Relaxed structures from a DFT study of SiH2Br adsorbed on Si-terminated Mo3Si(110)

They can include metastable forms and reference structures, such as a clean host or a free molecule. Learned potentials proposed many of the starting structures, and made any amorphous part.

A slab (BrH2Mo48Si25), relaxed in rev-vdW-DF2 with the first 32 atoms held:
76
Lattice="11.9807 0 0 -3.9936 11.2955 0 0 0 22.5" pbc="T T F"
Si 5.99 0 6
Si 9.984 1.412 6
Si 1.997 2.824 6
Si 5.99 4.236 6
Si -1.997 5.648 6
Si 1.997 7.06 6
Si 5.99 8.472 6
Si -1.997 9.884 6
Mo 0.499 0.706 6.865
Mo 3.494 0.706 6.865
Mo -0.499 3.53 6.865
Mo 8.486 3.53 6.865
Mo 4.493 6.354 6.865
Mo 7.488 6.354 6.865
Mo 0.499 9.178 6.865
Mo 3.494 9.178 6.865
Mo 7.987 0.706 7.729
Mo 5.99 2.118 7.729
Mo 3.994 3.53 7.729
Mo 1.997 4.942 7.729
Mo 0 6.354 7.729
Mo -1.997 7.766 7.729
Mo 7.987 9.178 7.729
Mo 5.99 10.589 7.729
Mo 1.498 2.118 8.594
Mo 10.483 2.118 8.594
Mo 6.489 4.942 8.594
Mo 9.485 4.942 8.594
Mo 2.496 7.766 8.594
Mo 5.491 7.766 8.594
Mo -1.498 10.589 8.594
Mo 1.498 10.589 8.594
Si 0.001 0.013 9.438
Si 3.992 1.4 9.439
Si 7.993 2.834 9.444
Si -0.008 4.228 9.429
Si 4.013 5.66 9.445
Si 7.97 7.049 9.444
Si 0.007 8.479 9.428
Si 3.985 9.878 9.44
Mo 9.404 0.647 10.316
Mo 6.568 0.783 10.306
Mo 5.465 3.433 10.324
Mo 2.565 3.618 10.312
Mo 1.441 6.269 10.317
Mo -1.44 6.441 10.319
Mo -2.564 9.091 10.315
Mo 6.522 9.277 10.32
Mo 0.018 2.135 11.141
Mo -0.016 10.573 11.142
Mo 1.996 0.705 11.154
Mo 9.985 3.541 11.156
Mo 7.99 4.944 11.177
Mo 5.994 6.356 11.173
Mo 3.997 7.767 11.174
Mo 1.996 9.171 11.155
Mo 4.443 2.028 12.086
Mo 0.459 4.882 12.105
Mo 3.549 4.992 12.115
Mo 8.431 7.711 12.117
Mo -0.454 7.829 12.103
Mo 7.542 10.665 12.091
Mo 4.381 10.522 12.204
Mo 7.573 2.179 12.252
Si 5.956 0.031 12.654
Si 10.01 1.364 12.655
Si 2.048 2.889 12.68
Si 5.949 4.151 12.708
Si -1.951 5.716 12.691
Si 1.956 6.991 12.689
Si 6.025 8.559 12.712
Si -2.046 9.817 12.687
H 7.528 2.057 14.101
Si 8.079 0.483 14.34
H 9.033 0.81 15.448
Br 2.169 11.233 15.627

A slab (BrH2Mo48Si25), relaxed in rev-vdW-DF2 with the first 32 atoms held:
76
Lattice="11.9807 0 0 -3.9936 11.2955 0 0 0 22.5" pbc="T T F"
Si 5.99 0 6
Si 9.984 1.412 6
Si 1.997 2.824 6
Si 5.99 4.236 6
Si -1.997 5.648 6
Si 1.997 7.06 6
Si 5.99 8.472 6
Si -1.997 9.884 6
Mo 0.499 0.706 6.865
Mo 3.494 0.706 6.865
Mo -0.499 3.53 6.865
Mo 8.486 3.53 6.865
Mo 4.493 6.354 6.865
Mo 7.488 6.354 6.865
Mo 0.499 9.178 6.865
Mo 3.494 9.178 6.865
Mo 7.987 0.706 7.729
Mo 5.99 2.118 7.729
Mo 3.994 3.53 7.729
Mo 1.997 4.942 7.729
Mo 0 6.354 7.729
Mo -1.997 7.766 7.729
Mo 7.987 9.178 7.729
Mo 5.99 10.589 7.729
Mo 1.498 2.118 8.594
Mo 10.483 2.118 8.594
Mo 6.489 4.942 8.594
Mo 9.485 4.942 8.594
Mo 2.496 7.766 8.594
Mo 5.491 7.766 8.594
Mo -1.498 10.589 8.594
Mo 1.498 10.589 8.594
Si 0 0.014 9.439
Si 3.984 1.397 9.439
Si -0.013 4.221 9.436
Si 4.009 5.653 9.44
Si 7.977 7.049 9.43
Si 0.002 8.472 9.44
Si 3.983 9.869 9.44
Si 7.995 2.831 9.452
Mo 9.396 0.643 10.319
Mo 6.541 0.774 10.289
Mo 5.464 3.423 10.321
Mo 2.555 3.612 10.311
Mo 1.451 6.264 10.312
Mo -2.561 9.101 10.31
Mo 6.546 9.263 10.313
Mo -1.449 6.42 10.354
Mo 7.975 4.957 11.129
Mo 1.992 0.701 11.161
Mo -0.002 2.117 11.15
Mo 9.986 3.528 11.163
Mo 5.986 6.362 11.157
Mo 3.991 7.764 11.162
Mo 1.989 9.171 11.163
Mo -0.003 10.583 11.163
Mo 4.437 2.038 12.079
Mo 0.472 4.89 12.092
Mo 3.53 5 12.11
Mo 8.447 7.718 12.091
Mo -0.434 7.854 12.087
Mo 4.447 10.522 12.088
Mo 7.535 10.645 12.108
Mo 7.596 2.266 12.242
Si 6.059 0.093 12.666
Si 9.975 1.307 12.704
Si 2.036 2.883 12.682
Si 5.909 4.183 12.684
Si 1.956 6.993 12.694
Si 6.037 8.535 12.685
Si -2.043 9.82 12.691
Si -1.95 5.729 12.759
Si 8.754 3.826 13.789
H 7.639 2.328 14.015
H 8.034 4.68 14.787
Br 10.34 2.872 15.258

A slab (BrH2Mo48Si25), relaxed in rev-vdW-DF2 with the first 32 atoms held:
76
Lattice="11.9807 0 0 -3.9936 11.2955 0 0 0 22.5" pbc="T T F"
Si 5.99 0 6
Si 9.984 1.412 6
Si 1.997 2.824 6
Si 5.99 4.236 6
Si -1.997 5.648 6
Si 1.997 7.06 6
Si 5.99 8.472 6
Si -1.997 9.884 6
Mo 0.499 0.706 6.865
Mo 3.494 0.706 6.865
Mo -0.499 3.53 6.865
Mo 8.486 3.53 6.865
Mo 4.493 6.354 6.865
Mo 7.488 6.354 6.865
Mo 0.499 9.178 6.865
Mo 3.494 9.178 6.865
Mo 7.987 0.706 7.729
Mo 5.99 2.118 7.729
Mo 3.994 3.53 7.729
Mo 1.997 4.942 7.729
Mo 0 6.354 7.729
Mo -1.997 7.766 7.729
Mo 7.987 9.178 7.729
Mo 5.99 10.589 7.729
Mo 1.498 2.118 8.594
Mo 10.483 2.118 8.594
Mo 6.489 4.942 8.594
Mo 9.485 4.942 8.594
Mo 2.496 7.766 8.594
Mo 5.491 7.766 8.594
Mo -1.498 10.589 8.594
Mo 1.498 10.589 8.594
Si 0.011 0.006 9.438
Si 3.989 1.402 9.43
Si 7.992 2.833 9.428
Si -0.013 4.232 9.438
Si 3.999 5.669 9.447
Si 7.98 7.044 9.439
Si 0.005 8.478 9.44
Si 3.991 9.863 9.442
Mo 9.425 0.612 10.313
Mo 6.55 0.789 10.318
Mo 5.428 3.447 10.319
Mo 2.554 3.622 10.313
Mo 1.416 6.293 10.324
Mo -1.457 6.45 10.32
Mo -2.528 9.075 10.302
Mo 6.575 9.237 10.321
Mo 2.005 0.723 11.143
Mo 9.973 3.507 11.141
Mo -0.002 2.118 11.153
Mo 7.977 4.936 11.155
Mo 5.993 6.358 11.18
Mo 3.998 7.772 11.172
Mo 2 9.181 11.171
Mo 0.006 10.59 11.16
Mo 4.448 2.058 12.105
Mo 7.531 2.181 12.104
Mo 0.436 4.861 12.088
Mo 3.524 5.006 12.12
Mo 4.459 10.514 12.112
Mo 7.543 10.665 12.089
Mo 8.476 7.668 12.226
Mo -0.445 7.891 12.237
Si -2.045 9.904 12.648
Si 6.041 0.066 12.69
Si 9.935 1.343 12.681
Si 2.04 2.892 12.686
Si 5.94 4.174 12.691
Si -1.949 5.645 12.657
Si 1.943 6.991 12.704
Si 6.067 8.536 12.717
H -0.515 7.787 14.073
Si -2.181 7.774 14.341
H -2.019 6.836 15.501
Br -2.176 9.821 15.557

A slab (BrH2Mo48Si25), relaxed in rev-vdW-DF2 with the first 32 atoms held:
76
Lattice="11.9807 0 0 -3.9936 11.2955 0 0 0 22.5" pbc="T T F"
Si 5.99 0 6
Si 9.984 1.412 6
Si 1.997 2.824 6
Si 5.99 4.236 6
Si -1.997 5.648 6
Si 1.997 7.06 6
Si 5.99 8.472 6
Si -1.997 9.884 6
Mo 0.499 0.706 6.865
Mo 3.494 0.706 6.865
Mo -0.499 3.53 6.865
Mo 8.486 3.53 6.865
Mo 4.493 6.354 6.865
Mo 7.488 6.354 6.865
Mo 0.499 9.178 6.865
Mo 3.494 9.178 6.865
Mo 7.987 0.706 7.729
Mo 5.99 2.118 7.729
Mo 3.994 3.53 7.729
Mo 1.997 4.942 7.729
Mo 0 6.354 7.729
Mo -1.997 7.766 7.729
Mo 7.987 9.178 7.729
Mo 5.99 10.589 7.729
Mo 1.498 2.118 8.594
Mo 10.483 2.118 8.594
Mo 6.489 4.942 8.594
Mo 9.485 4.942 8.594
Mo 2.496 7.766 8.594
Mo 5.491 7.766 8.594
Mo -1.498 10.589 8.594
Mo 1.498 10.589 8.594
Si 0 0.014 9.44
Si 3.989 1.402 9.436
Si 7.997 2.83 9.439
Si -0.008 4.227 9.431
Si 4.01 5.658 9.443
Si 7.971 7.049 9.441
Si 0.011 8.482 9.432
Si 3.989 9.877 9.445
Mo 9.405 0.63 10.324
Mo 6.565 0.774 10.3
Mo 5.463 3.434 10.322
Mo 2.563 3.619 10.315
Mo 1.443 6.27 10.317
Mo -1.437 6.442 10.316
Mo -2.563 9.092 10.312
Mo 6.521 9.276 10.323
Mo 0.008 2.131 11.147
Mo -0.009 10.579 11.144
Mo 1.994 0.707 11.153
Mo 9.986 3.539 11.155
Mo 7.992 4.947 11.166
Mo 5.99 6.346 11.168
Mo 3.994 7.763 11.173
Mo 2.001 9.178 11.163
Mo 4.427 2.038 12.076
Mo 0.458 4.881 12.103
Mo 3.551 4.996 12.115
Mo 8.446 7.712 12.113
Mo -0.452 7.833 12.099
Mo 7.539 10.677 12.092
Mo 7.588 2.216 12.225
Mo 4.402 10.479 12.213
Si 5.995 0.092 12.639
Si 9.969 1.361 12.666
Si 2.04 2.889 12.685
Si 5.955 4.147 12.715
Si -1.949 5.714 12.689
Si 1.956 6.994 12.689
Si 6.052 8.533 12.689
Si -2.045 9.824 12.681
Si 7.652 1.754 14.705
Br 4.214 10.68 14.973
H 6.423 1.746 15.57
H 8.746 2.288 15.592
